Relaxed structures from a DFT study of an adlayer of CO on Hf/N-terminated HfN(100)

They can include metastable forms and reference structures, such as a clean host or a free molecule. Learned potentials proposed many of the starting structures, and made any amorphous part.

A slab (C8Hf40N40O8), relaxed in rev-vdW-DF2 with the first 40 atoms held:
96
Lattice="10.1277 0 0 0 10.1277 0 0 0 25" pbc="T T F"
N 0.01 0 6
Hf 5.074 0 6
N 3.048 1.013 6
Hf 8.112 1.013 6
Hf 1.023 2.026 6
N 6.087 2.026 6
Hf 4.061 3.038 6
N 9.125 3.038 6
N 2.035 4.051 6
Hf 7.099 4.051 6
Hf 0.01 5.064 6
N 5.074 5.064 6
Hf 3.048 6.077 6
N 8.112 6.077 6
N 1.023 7.089 6
Hf 6.087 7.089 6
N 4.061 8.102 6
Hf 9.125 8.102 6
Hf 2.035 9.115 6
N 7.099 9.115 6
Hf 0.01 0 8.265
N 5.074 0 8.265
Hf 3.048 1.013 8.265
N 8.112 1.013 8.265
N 1.023 2.026 8.265
Hf 6.087 2.026 8.265
N 4.061 3.038 8.265
Hf 9.125 3.038 8.265
Hf 2.035 4.051 8.265
N 7.099 4.051 8.265
N 0.01 5.064 8.265
Hf 5.074 5.064 8.265
N 3.048 6.077 8.265
Hf 8.112 6.077 8.265
Hf 1.023 7.089 8.265
N 6.087 7.089 8.265
Hf 4.061 8.102 8.265
N 9.125 8.102 8.265
N 2.035 9.115 8.265
Hf 7.099 9.115 8.265
Hf 5.074 0.008 10.547
Hf 8.102 0.989 10.533
Hf 1.044 2.011 10.531
Hf 4.057 3.042 10.549
Hf 7.064 4.038 10.519
Hf 0.045 5.077 10.519
Hf 3.053 6.073 10.549
Hf 6.066 7.104 10.531
Hf 9.135 8.126 10.533
Hf 2.035 9.107 10.547
N 0.015 0.003 10.552
N 3.051 1.009 10.563
N 6.082 2.022 10.555
N 9.125 3.04 10.586
N 2.039 4.047 10.555
N 5.07 5.068 10.555
N 8.113 6.075 10.587
N 1.028 7.093 10.555
N 4.058 8.106 10.563
N 7.094 9.112 10.552
Hf 9.127 3.036 12.717
Hf 8.111 6.08 12.717
N 8.127 1.042 12.772
N 0.997 2.042 12.768
Hf 6.085 2.027 12.849
N 4.06 3.034 12.768
Hf 2.039 4.056 12.85
N 7.14 4.065 12.78
N 10.099 5.049 12.782
N 3.05 6.082 12.768
Hf 1.023 7.088 12.849
N 6.113 7.075 12.767
N 9.109 8.074 12.772
N 2.038 9.121 12.764
Hf 7.1 9.121 12.842
Hf 0.009 10.122 12.842
N 5.072 10.122 12.764
Hf 3.047 1.015 12.863
Hf 5.073 5.06 12.85
Hf 4.062 8.1 12.862
C 0.005 0.033 15.115
C 3.066 1.026 15.136
C 6.122 2.026 15.119
C 2.055 4.079 15.122
C 5.123 5.065 15.12
C 0.958 7.084 15.119
C 4.025 8.082 15.136
C 7.096 9.082 15.115
O 10.122 0.067 16.265
O 3.074 1.033 16.288
O 6.158 2.028 16.271
O 2.058 4.088 16.273
O 5.167 5.074 16.271
O 0.902 7.077 16.269
O 4.007 8.072 16.287
O 7.101 9.05 16.265

A slab (C8Hf40N40O8), relaxed in rev-vdW-DF2 with the first 40 atoms held:
96
Lattice="10.1277 0 0 0 10.1277 0 0 0 25" pbc="T T F"
N 0.01 0 6
Hf 5.074 0 6
N 3.048 1.013 6
Hf 8.112 1.013 6
Hf 1.023 2.026 6
N 6.087 2.026 6
Hf 4.061 3.038 6
N 9.125 3.038 6
N 2.035 4.051 6
Hf 7.099 4.051 6
Hf 0.01 5.064 6
N 5.074 5.064 6
Hf 3.048 6.077 6
N 8.112 6.077 6
N 1.023 7.089 6
Hf 6.087 7.089 6
N 4.061 8.102 6
Hf 9.125 8.102 6
Hf 2.035 9.115 6
N 7.099 9.115 6
Hf 0.01 0 8.265
N 5.074 0 8.265
Hf 3.048 1.013 8.265
N 8.112 1.013 8.265
N 1.023 2.026 8.265
Hf 6.087 2.026 8.265
N 4.061 3.038 8.265
Hf 9.125 3.038 8.265
Hf 2.035 4.051 8.265
N 7.099 4.051 8.265
N 0.01 5.064 8.265
Hf 5.074 5.064 8.265
N 3.048 6.077 8.265
Hf 8.112 6.077 8.265
Hf 1.023 7.089 8.265
N 6.087 7.089 8.265
Hf 4.061 8.102 8.265
N 9.125 8.102 8.265
N 2.035 9.115 8.265
Hf 7.099 9.115 8.265
Hf 5.074 0 10.549
Hf 8.086 1.02 10.533
Hf 1.029 2.051 10.533
Hf 4.054 3.013 10.533
Hf 7.125 4.044 10.533
Hf 0.01 5.064 10.549
Hf 3.022 6.084 10.533
Hf 6.093 7.115 10.533
Hf 9.118 8.076 10.533
Hf 2.061 9.108 10.533
N 0.01 0 10.593
N 3.045 1.01 10.554
N 6.083 2.028 10.554
N 9.128 3.036 10.554
N 2.038 4.054 10.554
N 5.074 5.064 10.593
N 8.109 6.074 10.554
N 1.019 7.092 10.554
N 4.064 8.099 10.554
N 7.102 9.118 10.554
Hf 0.01 0 12.727
Hf 5.074 5.064 12.727
N 5.074 0 12.775
Hf 3.054 1.015 12.846
N 8.143 1.002 12.768
N 1.013 1.994 12.769
Hf 6.088 2.022 12.848
Hf 9.122 3.042 12.848
N 4.07 3.07 12.769
Hf 2.029 4.049 12.846
N 7.068 4.062 12.768
N 0.01 5.064 12.775
N 3.079 6.066 12.768
Hf 8.118 6.079 12.846
Hf 1.024 7.085 12.848
N 6.077 7.058 12.769
Hf 4.059 8.106 12.848
N 9.134 8.134 12.769
N 2.004 9.126 12.768
Hf 7.093 9.113 12.846
C 3.03 0.98 15.119
C 6.054 2.088 15.117
C 9.152 2.977 15.117
C 2.049 4.087 15.119
C 8.094 6.044 15.119
C 0.99 7.152 15.117
C 4.088 8.04 15.118
C 7.113 9.15 15.119
O 3.006 0.959 16.27
O 6.031 2.143 16.267
O 9.172 2.923 16.268
O 2.07 4.108 16.27
O 8.07 6.023 16.27
O 0.967 7.207 16.267
O 4.108 7.987 16.268
O 7.134 9.172 16.27

A slab (C8Hf40N40O8), relaxed in rev-vdW-DF2 with the first 40 atoms held:
96
Lattice="10.1277 0 0 0 10.1277 0 0 0 25" pbc="T T F"
N 0.01 0 6
Hf 5.074 0 6
N 3.048 1.013 6
Hf 8.112 1.013 6
Hf 1.023 2.026 6
N 6.087 2.026 6
Hf 4.061 3.038 6
N 9.125 3.038 6
N 2.035 4.051 6
Hf 7.099 4.051 6
Hf 0.01 5.064 6
N 5.074 5.064 6
Hf 3.048 6.077 6
N 8.112 6.077 6
N 1.023 7.089 6
Hf 6.087 7.089 6
N 4.061 8.102 6
Hf 9.125 8.102 6
Hf 2.035 9.115 6
N 7.099 9.115 6
Hf 0.01 0 8.265
N 5.074 0 8.265
Hf 3.048 1.013 8.265
N 8.112 1.013 8.265
N 1.023 2.026 8.265
Hf 6.087 2.026 8.265
N 4.061 3.038 8.265
Hf 9.125 3.038 8.265
Hf 2.035 4.051 8.265
N 7.099 4.051 8.265
N 0.01 5.064 8.265
Hf 5.074 5.064 8.265
N 3.048 6.077 8.265
Hf 8.112 6.077 8.265
Hf 1.023 7.089 8.265
N 6.087 7.089 8.265
Hf 4.061 8.102 8.265
N 9.125 8.102 8.265
N 2.035 9.115 8.265
Hf 7.099 9.115 8.265
Hf 5.052 0.009 10.535
Hf 8.12 1.032 10.532
Hf 1.023 2.026 10.546
N 6.087 2.026 10.546
Hf 4.054 3.019 10.532
Hf 7.122 4.042 10.535
Hf 0.007 5.06 10.549
Hf 3.024 6.091 10.534
N 8.114 6.076 10.546
Hf 6.087 7.09 10.519
N 4.06 8.104 10.546
Hf 9.15 8.089 10.534
Hf 2.039 9.119 10.549
N 0.011 0 10.556
N 3.041 1.013 10.561
N 9.132 3.038 10.562
N 2.035 4.051 10.556
N 5.071 5.061 10.593
N 1.023 7.09 10.56
N 7.102 9.118 10.593
Hf 5.075 5.065 12.728
Hf 7.099 9.114 12.728
Hf 0.014 0.002 12.846
N 8.099 0.982 12.774
N 1.023 2.026 12.761
Hf 6.087 2.026 12.829
N 4.074 3.069 12.774
Hf 2.032 4.05 12.846
N 7.071 4.064 12.774
N 0.016 5.065 12.766
N 3.076 6.059 12.769
Hf 8.116 6.074 12.832
N 6.087 7.09 12.781
Hf 4.058 8.106 12.832
N 9.098 8.12 12.769
N 2.03 9.114 12.766
N 5.103 10.116 12.774
Hf 3.054 1.013 12.865
Hf 9.12 3.039 12.865
Hf 1.023 7.09 12.864
C 3.039 0.993 15.129
C 6.084 2.042 15.108
C 9.14 3.062 15.129
C 2.081 4.057 15.125
C 8.095 6.094 15.107
C 1.028 7.092 15.129
C 4.087 8.09 15.107
C 10.098 10.126 15.126
O 3.036 0.983 16.282
O 6.081 2.057 16.258
O 9.145 3.074 16.281
O 2.123 4.067 16.275
O 8.067 6.116 16.258
O 1.03 7.093 16.281
O 4.121 8.073 16.258
O 10.059 10.118 16.276

A slab (C8Hf40N40O8), relaxed in rev-vdW-DF2 with the first 40 atoms held:
96
Lattice="10.1277 0 0 0 10.1277 0 0 0 25" pbc="T T F"
N 0.01 0 6
Hf 5.074 0 6
N 3.048 1.013 6
Hf 8.112 1.013 6
Hf 1.023 2.026 6
N 6.087 2.026 6
Hf 4.061 3.038 6
N 9.125 3.038 6
N 2.035 4.051 6
Hf 7.099 4.051 6
Hf 0.01 5.064 6
N 5.074 5.064 6
Hf 3.048 6.077 6
N 8.112 6.077 6
N 1.023 7.089 6
Hf 6.087 7.089 6
N 4.061 8.102 6
Hf 9.125 8.102 6
Hf 2.035 9.115 6
N 7.099 9.115 6
Hf 0.01 0 8.265
N 5.074 0 8.265
Hf 3.048 1.013 8.265
N 8.112 1.013 8.265
N 1.023 2.026 8.265
Hf 6.087 2.026 8.265
N 4.061 3.038 8.265
Hf 9.125 3.038 8.265
Hf 2.035 4.051 8.265
N 7.099 4.051 8.265
N 0.01 5.064 8.265
Hf 5.074 5.064 8.265
N 3.048 6.077 8.265
Hf 8.112 6.077 8.265
Hf 1.023 7.089 8.265
N 6.087 7.089 8.265
Hf 4.061 8.102 8.265
N 9.125 8.102 8.265
N 2.035 9.115 8.265
Hf 7.099 9.115 8.265
Hf 8.117 1.014 10.544
Hf 4.059 3.037 10.547
Hf 7.105 4.051 10.524
Hf 0.003 5.04 10.531
Hf 3.071 6.068 10.53
Hf 6.09 7.098 10.525
N 4.056 8.109 10.543
Hf 9.102 8.111 10.528
Hf 2.041 9.141 10.534
Hf 5.075 10.124 10.543
N 0.007 0 10.556
N 3.055 1.019 10.561
Hf 1.026 2.027 10.552
N 6.086 2.02 10.551
N 9.126 3.03 10.561
N 2.034 4.049 10.552
N 5.074 5.061 10.601
N 8.119 6.078 10.573
N 1.026 7.091 10.592
N 7.096 9.123 10.56
N 7.096 3.987 12.71
Hf 1.009 7.09 12.721
N 6.046 7.137 12.709
Hf 0.01 0.013 12.839
N 5.072 0.006 12.762
N 8.107 1.005 12.766
N 1.024 2.032 12.774
Hf 6.083 2.022 12.837
N 4.084 3.068 12.769
Hf 2.057 4.049 12.832
N 0.018 5.102 12.78
N 3.045 6.08 12.78
Hf 4.058 8.102 12.823
N 9.15 8.075 12.78
N 2.016 9.086 12.769
Hf 3.041 1.006 12.856
Hf 9.129 3.048 12.854
Hf 5.143 5.089 12.864
Hf 8.068 6.061 12.861
Hf 7.104 9.105 12.855
C 6.836 5.657 14.639
C 10.123 0.037 15.118
C 3.05 0.997 15.123
C 6.068 2.071 15.123
C 9.137 3.138 15.13
C 2.156 4.085 15.109
O 5.795 5.314 15.146
C 4.026 8.04 15.104
C 7.099 9.062 15.131
O 10.113 0.055 16.269
O 3.059 0.986 16.275
O 6.058 2.101 16.271
O 9.164 3.166 16.28
O 2.233 4.122 16.255
O 3.993 7.994 16.252
O 7.097 9.072 16.282

A slab (C10Hf40N40O10), relaxed in rev-vdW-DF2 with the first 40 atoms held:
100
Lattice="10.1277 0 0 0 10.1277 0 0 0 25" pbc="T T F"
N 0.01 0 6
Hf 5.074 0 6
N 3.048 1.013 6
Hf 8.112 1.013 6
Hf 1.023 2.026 6
N 6.087 2.026 6
Hf 4.061 3.038 6
N 9.125 3.038 6
N 2.035 4.051 6
Hf 7.099 4.051 6
Hf 0.01 5.064 6
N 5.074 5.064 6
Hf 3.048 6.077 6
N 8.112 6.077 6
N 1.023 7.089 6
Hf 6.087 7.089 6
N 4.061 8.102 6
Hf 9.125 8.102 6
Hf 2.035 9.115 6
N 7.099 9.115 6
Hf 0.01 0 8.265
N 5.074 0 8.265
Hf 3.048 1.013 8.265
N 8.112 1.013 8.265
N 1.023 2.026 8.265
Hf 6.087 2.026 8.265
N 4.061 3.038 8.265
Hf 9.125 3.038 8.265
Hf 2.035 4.051 8.265
N 7.099 4.051 8.265
N 0.01 5.064 8.265
Hf 5.074 5.064 8.265
N 3.048 6.077 8.265
Hf 8.112 6.077 8.265
Hf 1.023 7.089 8.265
N 6.087 7.089 8.265
Hf 4.061 8.102 8.265
N 9.125 8.102 8.265
N 2.035 9.115 8.265
Hf 7.099 9.115 8.265
Hf 5.072 0 10.538
Hf 8.11 1.013 10.538
Hf 1.021 2.025 10.538
Hf 4.059 3.038 10.538
Hf 7.097 4.051 10.538
Hf 0.008 5.064 10.538
Hf 3.046 6.076 10.538
Hf 6.085 7.089 10.538
Hf 9.123 8.102 10.538
Hf 2.033 9.115 10.538
N 0.008 0 10.56
N 3.046 1.013 10.56
N 6.085 2.025 10.56
N 9.123 3.038 10.56
N 2.033 4.051 10.56
N 5.072 5.064 10.56
N 8.11 6.077 10.56
N 1.021 7.089 10.56
N 4.059 8.102 10.56
N 7.097 9.115 10.56
Hf 0.005 0 12.85
N 5.069 0 12.757
Hf 3.043 1.012 12.85
N 8.107 1.012 12.757
N 1.018 2.025 12.757
Hf 6.082 2.025 12.85
N 4.056 3.038 12.757
Hf 9.12 3.038 12.85
Hf 2.03 4.051 12.85
N 7.094 4.051 12.757
N 0.005 5.064 12.757
Hf 5.069 5.064 12.85
N 3.043 6.076 12.757
Hf 8.107 6.076 12.85
Hf 1.018 7.089 12.85
N 6.081 7.089 12.757
Hf 4.056 8.102 12.85
N 9.12 8.102 12.757
N 2.03 9.115 12.757
Hf 7.094 9.115 12.85
C 10.105 -0.001 15.129
C 3.016 1.012 15.129
C 6.054 2.025 15.129
C 9.092 3.038 15.129
C 2.003 4.05 15.129
C 5.042 5.063 15.129
C 8.08 6.076 15.129
C 0.99 7.089 15.129
C 4.029 8.102 15.129
C 7.067 9.114 15.129
O 2.998 1.012 16.279
O 6.037 2.024 16.279
O 9.075 3.037 16.279
O 1.986 4.05 16.279
O 5.024 5.063 16.279
O 8.062 6.075 16.279
O 0.973 7.088 16.279
O 4.011 8.101 16.279
O 7.05 9.114 16.279
O 10.088 10.126 16.279

A slab (C10Hf40N40O10), relaxed in rev-vdW-DF2 with the first 40 atoms held:
100
Lattice="10.1277 0 0 0 10.1277 0 0 0 25" pbc="T T F"
N 0.01 0 6
Hf 5.074 0 6
N 3.048 1.013 6
Hf 8.112 1.013 6
Hf 1.023 2.026 6
N 6.087 2.026 6
Hf 4.061 3.038 6
N 9.125 3.038 6
N 2.035 4.051 6
Hf 7.099 4.051 6
Hf 0.01 5.064 6
N 5.074 5.064 6
Hf 3.048 6.077 6
N 8.112 6.077 6
N 1.023 7.089 6
Hf 6.087 7.089 6
N 4.061 8.102 6
Hf 9.125 8.102 6
Hf 2.035 9.115 6
N 7.099 9.115 6
Hf 0.01 0 8.265
N 5.074 0 8.265
Hf 3.048 1.013 8.265
N 8.112 1.013 8.265
N 1.023 2.026 8.265
Hf 6.087 2.026 8.265
N 4.061 3.038 8.265
Hf 9.125 3.038 8.265
Hf 2.035 4.051 8.265
N 7.099 4.051 8.265
N 0.01 5.064 8.265
Hf 5.074 5.064 8.265
N 3.048 6.077 8.265
Hf 8.112 6.077 8.265
Hf 1.023 7.089 8.265
N 6.087 7.089 8.265
Hf 4.061 8.102 8.265
N 9.125 8.102 8.265
N 2.035 9.115 8.265
Hf 7.099 9.115 8.265
Hf 8.101 0.992 10.545
Hf 1.013 2.032 10.54
Hf 4.061 3.032 10.535
Hf 7.101 4.046 10.538
Hf 0.008 5.074 10.545
N 5.075 5.062 10.549
Hf 3.05 6.073 10.538
Hf 6.105 7.102 10.521
Hf 9.108 8.112 10.545
Hf 2.033 9.118 10.537
Hf 5.095 10.127 10.519
N 0.015 0.003 10.566
N 3.043 1.016 10.551
N 6.087 2.03 10.568
N 9.121 3.036 10.565
N 2.035 4.054 10.559
N 8.116 6.073 10.569
N 1.019 7.091 10.562
N 4.055 8.1 10.589
N 7.099 9.114 10.595
N 5.031 0.042 12.685
N 8.115 1.01 12.745
N 6.077 7.024 12.691
N 9.131 8.111 12.747
Hf 3.039 1.036 12.828
N 1.016 2.028 12.76
N 4.071 3.042 12.761
Hf 9.134 3.053 12.846
N 7.096 4.043 12.755
Hf 2.026 4.056 12.844
Hf 5.066 5.045 12.817
N 10.124 5.077 12.776
N 3.072 6.107 12.773
Hf 1.042 7.086 12.839
Hf 4.111 8.122 12.832
N 2.068 9.108 12.759
Hf 0.002 0.005 12.853
Hf 6.099 1.993 12.867
Hf 8.108 6.102 12.866
Hf 7.061 9.097 13.203
C 5.578 8.621 14.678
C 0.293 0.176 15.107
C 3.188 1.104 15.107
C 6.187 1.823 15.141
C 9.089 3.08 15.13
C 1.986 4.094 15.118
C 5.067 5.005 15.114
C 8.037 6.214 15.144
C 1.07 7.159 15.126
O 4.536 8.263 15.181
C 7.742 9.246 15.315
O 0.453 0.283 16.24
O 3.257 1.149 16.251
O 6.233 1.827 16.292
O 9.072 3.114 16.277
O 1.966 4.115 16.268
O 5.063 4.97 16.26
O 8.05 6.204 16.296
O 1.114 7.2 16.271
O 7.933 9.27 16.459

A slab (C10Hf40N40O10), relaxed in rev-vdW-DF2 with the first 40 atoms held:
100
Lattice="10.1277 0 0 0 10.1277 0 0 0 25" pbc="T T F"
N 0.01 0 6
Hf 5.074 0 6
N 3.048 1.013 6
Hf 8.112 1.013 6
Hf 1.023 2.026 6
N 6.087 2.026 6
Hf 4.061 3.038 6
N 9.125 3.038 6
N 2.035 4.051 6
Hf 7.099 4.051 6
Hf 0.01 5.064 6
N 5.074 5.064 6
Hf 3.048 6.077 6
N 8.112 6.077 6
N 1.023 7.089 6
Hf 6.087 7.089 6
N 4.061 8.102 6
Hf 9.125 8.102 6
Hf 2.035 9.115 6
N 7.099 9.115 6
Hf 0.01 0 8.265
N 5.074 0 8.265
Hf 3.048 1.013 8.265
N 8.112 1.013 8.265
N 1.023 2.026 8.265
Hf 6.087 2.026 8.265
N 4.061 3.038 8.265
Hf 9.125 3.038 8.265
Hf 2.035 4.051 8.265
N 7.099 4.051 8.265
N 0.01 5.064 8.265
Hf 5.074 5.064 8.265
N 3.048 6.077 8.265
Hf 8.112 6.077 8.265
Hf 1.023 7.089 8.265
N 6.087 7.089 8.265
Hf 4.061 8.102 8.265
N 9.125 8.102 8.265
N 2.035 9.115 8.265
Hf 7.099 9.115 8.265
Hf 5.068 0.004 10.54
Hf 8.111 1.024 10.528
Hf 1.029 2.023 10.544
Hf 4.075 3.052 10.539
Hf 7.091 4.053 10.542
Hf 0.009 5.064 10.53
Hf 3.052 6.075 10.543
Hf 6.077 7.073 10.469
Hf 9.129 8.095 10.535
Hf 2.037 9.108 10.533
N 0.013 0.002 10.558
N 3.049 1.02 10.569
N 6.085 2.026 10.562
N 9.13 3.039 10.566
N 2.034 4.045 10.57
N 5.073 5.065 10.604
N 8.119 6.074 10.568
N 1.025 7.087 10.565
N 4.056 8.107 10.567
N 7.1 9.118 10.63
N 6.094 7.099 12.577
N 10.122 5.067 12.734
N 8.097 0.972 12.77
N 1.027 2.028 12.78
N 4.075 3.069 12.754
N 7.097 4.05 12.752
N 3.053 6.071 12.75
N 9.094 8.102 12.754
N 2.053 9.109 12.759
Hf 0.035 10.125 12.839
N 5.088 10.107 12.75
Hf 3.041 1.022 12.858
Hf 6.075 2.036 12.853
Hf 9.134 3.004 12.855
Hf 2.037 4.052 12.87
Hf 8.135 6.012 12.893
Hf 1.01 7.091 12.856
Hf 3.999 8.101 12.892
Hf 7.132 9.168 12.886
Hf 5.068 5.07 13.086
C 6.007 6.948 14.009
O 6.561 8.043 14.62
C 3.071 1.138 15.129
C 6.178 1.738 15.096
C 9.111 2.873 15.121
C 1.899 4.128 15.135
C 0.909 7.081 15.121
C 0.036 10.071 15.116
C 8.218 5.772 15.162
C 3.758 8.146 15.165
C 4.883 4.548 15.275
O 6.252 1.514 16.222
O 3.068 1.192 16.279
O 9.109 2.795 16.269
O 1.816 4.142 16.284
O 8.171 5.684 16.304
O 0.855 7.079 16.272
O 3.703 8.129 16.309
O 0.029 10.045 16.266
O 4.844 4.376 16.41

A slab (C11Hf40N40O11), relaxed in rev-vdW-DF2 with the first 40 atoms held:
102
Lattice="10.1277 0 0 0 10.1277 0 0 0 25" pbc="T T F"
N 0.01 0 6
Hf 5.074 0 6
N 3.048 1.013 6
Hf 8.112 1.013 6
Hf 1.023 2.026 6
N 6.087 2.026 6
Hf 4.061 3.038 6
N 9.125 3.038 6
N 2.035 4.051 6
Hf 7.099 4.051 6
Hf 0.01 5.064 6
N 5.074 5.064 6
Hf 3.048 6.077 6
N 8.112 6.077 6
N 1.023 7.089 6
Hf 6.087 7.089 6
N 4.061 8.102 6
Hf 9.125 8.102 6
Hf 2.035 9.115 6
N 7.099 9.115 6
Hf 0.01 0 8.265
N 5.074 0 8.265
Hf 3.048 1.013 8.265
N 8.112 1.013 8.265
N 1.023 2.026 8.265
Hf 6.087 2.026 8.265
N 4.061 3.038 8.265
Hf 9.125 3.038 8.265
Hf 2.035 4.051 8.265
N 7.099 4.051 8.265
N 0.01 5.064 8.265
Hf 5.074 5.064 8.265
N 3.048 6.077 8.265
Hf 8.112 6.077 8.265
Hf 1.023 7.089 8.265
N 6.087 7.089 8.265
Hf 4.061 8.102 8.265
N 9.125 8.102 8.265
N 2.035 9.115 8.265
Hf 7.099 9.115 8.265
Hf 5.073 0.011 10.543
Hf 8.116 1.022 10.527
Hf 1.019 2.037 10.541
Hf 4.051 3.051 10.536
Hf 0.008 5.065 10.464
Hf 3.037 6.074 10.547
Hf 6.084 7.088 10.53
Hf 9.132 8.099 10.537
Hf 2.034 9.118 10.527
N 0.009 0.005 10.57
N 3.047 1.014 10.578
N 6.084 2.034 10.576
N 9.126 3.035 10.617
N 2.034 4.05 10.61
Hf 7.115 4.056 10.559
N 5.075 5.066 10.569
N 8.102 6.086 10.566
N 1.022 7.1 10.591
N 4.063 8.108 10.57
N 7.101 9.119 10.57
N 10.094 5.072 12.555
N 8.113 1.032 12.724
N 1.025 2.011 12.731
N 4.017 3.073 12.739
N 3.058 6.078 12.742
N 6.104 7.087 12.73
N 2.036 9.102 12.727
N 5.071 0.007 12.78
N 7.14 4.065 12.79
N 9.133 8.107 12.751
Hf 7.085 9.14 12.849
Hf 3.049 1.015 12.882
Hf 6.069 2.032 12.875
Hf 5.075 5.073 12.859
Hf 8.108 6.124 12.916
Hf 4.082 8.119 12.857
Hf 0.014 10.115 12.875
Hf 9.111 2.949 13.045
Hf 1.066 7.107 12.99
Hf 2.038 4.028 13.051
C 0.134 5.312 13.963
O 0.191 4.069 14.576
C 2.889 0.88 15.137
C 5.716 2.088 15.109
C 5.287 5.171 15.115
C 4.25 8.12 15.126
C 7.113 9.281 15.124
C 0.017 10.007 15.133
C 8.599 2.326 15.195
C 2.658 3.904 15.25
C 8.12 6.289 15.164
C 1.371 7.335 15.223
O 2.843 0.81 16.286
O 5.563 2.103 16.251
O 8.475 2.158 16.323
O 5.413 5.221 16.258
O 8.254 6.344 16.305
O 4.341 8.137 16.273
O 7.103 9.35 16.272
O 0.009 9.946 16.284
O 2.818 3.825 16.382
O 1.433 7.293 16.367

A slab (C11Hf40N40O11), relaxed in rev-vdW-DF2 with the first 40 atoms held:
102
Lattice="10.1277 0 0 0 10.1277 0 0 0 25" pbc="T T F"
N 0.01 0 6
Hf 5.074 0 6
N 3.048 1.013 6
Hf 8.112 1.013 6
Hf 1.023 2.026 6
N 6.087 2.026 6
Hf 4.061 3.038 6
N 9.125 3.038 6
N 2.035 4.051 6
Hf 7.099 4.051 6
Hf 0.01 5.064 6
N 5.074 5.064 6
Hf 3.048 6.077 6
N 8.112 6.077 6
N 1.023 7.089 6
Hf 6.087 7.089 6
N 4.061 8.102 6
Hf 9.125 8.102 6
Hf 2.035 9.115 6
N 7.099 9.115 6
Hf 0.01 0 8.265
N 5.074 0 8.265
Hf 3.048 1.013 8.265
N 8.112 1.013 8.265
N 1.023 2.026 8.265
Hf 6.087 2.026 8.265
N 4.061 3.038 8.265
Hf 9.125 3.038 8.265
Hf 2.035 4.051 8.265
N 7.099 4.051 8.265
N 0.01 5.064 8.265
Hf 5.074 5.064 8.265
N 3.048 6.077 8.265
Hf 8.112 6.077 8.265
Hf 1.023 7.089 8.265
N 6.087 7.089 8.265
Hf 4.061 8.102 8.265
N 9.125 8.102 8.265
N 2.035 9.115 8.265
Hf 7.099 9.115 8.265
Hf 5.056 0.01 10.533
Hf 8.112 1.013 10.539
Hf 1.041 2.015 10.533
Hf 4.05 3.019 10.547
Hf 7.095 4.05 10.533
Hf 0.013 5.059 10.54
Hf 3.048 6.077 10.527
Hf 6.084 7.094 10.54
Hf 9.129 8.104 10.533
Hf 2.047 9.134 10.547
N 0.01 -0.001 10.564
N 3.048 1.013 10.591
N 6.087 2.026 10.564
N 9.127 3.036 10.563
N 2.034 4.051 10.573
N 5.072 5.06 10.565
N 8.112 6.077 10.559
N 1.025 7.093 10.565
N 4.063 8.102 10.573
N 7.097 9.118 10.563
N 5.072 0 12.713
N 1.025 2.025 12.713
N 4.061 3.033 12.748
N 7.1 4.04 12.744
N 3.048 6.077 12.706
N 9.124 8.114 12.744
N 2.036 9.12 12.748
N 8.112 1.013 12.76
Hf 9.117 3.055 12.837
N 0.016 5.061 12.768
Hf 8.112 6.077 12.85
N 6.081 7.093 12.768
Hf 7.108 9.099 12.837
Hf 0.022 0.008 12.861
Hf 6.075 2.017 12.861
Hf 2.05 4.045 12.877
Hf 5.089 5.064 12.852
Hf 1.008 7.089 12.852
Hf 4.047 8.109 12.877
Hf 3.049 1.013 13.253
C 6.226 2.056 15.123
C 9.183 3.128 15.124
C 2.172 4.497 15.097
C 5.209 4.906 15.119
C 8.112 6.076 15.123
C 0.887 7.247 15.119
C 3.924 7.656 15.097
C 7.043 9.024 15.124
C 9.999 10.098 15.123
C 3.942 0.293 15.186
C 2.156 1.732 15.186
O 2.203 4.691 16.23
O 3.892 7.463 16.23
O 4.309 0.095 16.27
O 1.791 1.93 16.271
O 6.334 2.054 16.268
O 9.201 3.19 16.27
O 5.271 4.839 16.265
O 8.112 6.075 16.273
O 0.824 7.315 16.265
O 7.026 8.962 16.27
O 9.892 10.1 16.268
